Relaxed structures from a DFT study of the aqueous cleavage of the Ge-Si bond of GeH2(SiH3)-SiH3 (a cluster model of SiGe) by F⁻ with NH4⁺; 3 further explicit waters, its parts already together

They can include metastable forms and fragments. Learned potentials proposed many of the starting structures.

The reactants' complex (1 F, 1 Ge, 18 H, 1 N, 3 O and 2 Si atoms, singlet), relaxed in B3LYP-D4 in a continuum of water:
26
pbc="F F F"
Si 2.031 -2.112 -1.155
Ge -0.272 -1.492 -1.325
Si -0.574 0.219 -2.968
F 0.389 0.439 2.755
N 0.987 1.76 0.594
O -2.139 0.739 2.248
O -1.764 2.285 0.024
O 0.817 -2.12 2.488
H 2.806 -0.996 -0.549
H 2.583 -2.381 -2.51
H 2.214 -3.328 -0.323
H -1.113 -2.725 -1.723
H -0.786 -1.002 0.044
H -1.962 0.755 -2.934
H 0.367 1.343 -2.72
H -0.309 -0.325 -4.325
H 1.502 2.622 0.795
H 1.525 1.202 -0.076
H 0.055 1.994 0.191
H 0.823 1.205 1.494
H -1.182 0.616 2.512
H -2.556 1.196 2.993
H -2.271 1.927 -0.719
H -2.012 1.726 0.804
H 0.192 -2.402 1.804
H 0.652 -1.143 2.583

The products' complex (1 F, 1 Ge, 18 H, 1 N, 3 O and 2 Si atoms, singlet), relaxed in B3LYP-D4 in a continuum of water:
26
pbc="F F F"
Si 0.431 -0.626 1.933
Ge -1.588 0.637 1.831
Si 2.98 -0.968 -1.411
F -2.403 -1.416 1.635
N -0.893 0.38 -2.039
O -1.958 -1.921 -0.841
O 0.477 2.299 -0.5
O -0.877 2.447 1.801
H 0.652 -1.366 0.665
H 1.618 0.243 2.162
H 0.367 -1.613 3.043
H -2.444 0.74 3.106
H -2.34 0.86 0.513
H 3.334 -2.036 -0.445
H 4.025 -0.889 -2.463
H 1.673 -1.277 -2.04
H -0.372 1.035 -1.404
H -1.695 0.875 -2.442
H -1.24 -0.472 -1.528
H -0.274 0.086 -2.802
H -2.137 -1.767 0.136
H -1.325 -2.654 -0.87
H 1.384 2.023 -0.3
H 0.035 2.423 0.389
H -0.323 2.628 2.576
H 2.896 0.333 -0.705

An intermediate (1 F, 1 Ge, 18 H, 1 N, 3 O and 2 Si atoms, singlet), relaxed in B3LYP-D4 in a continuum of water:
26
pbc="F F F"
Si 0.692 0.55 -1.481
Ge 1.459 0.296 0.772
Si 1.076 -3.374 -1.903
F 2.366 1.968 0.884
N -2.332 -0.54 1.001
O -1.904 2.194 0.549
O 0.207 -1.792 0.795
O 0.317 3.719 1.158
H 0.622 2.004 -1.775
H 1.657 -0.082 -2.412
H -0.65 -0.052 -1.662
H 0.524 0.552 1.957
H 2.674 -0.589 1.072
H 0.373 -3.017 -3.209
H 1.03 -4.892 -2.065
H 2.507 -3.171 -2.39
H -2.978 -0.86 0.272
H -2.145 0.486 0.876
H -1.437 -1.076 0.933
H -2.76 -0.702 1.919
H -2.652 2.735 0.843
H -1.099 2.72 0.781
H 0.455 -2.358 -0.032
H 0.465 -2.328 1.563
H 0.402 4.433 0.508
H 1.13 3.177 1.047
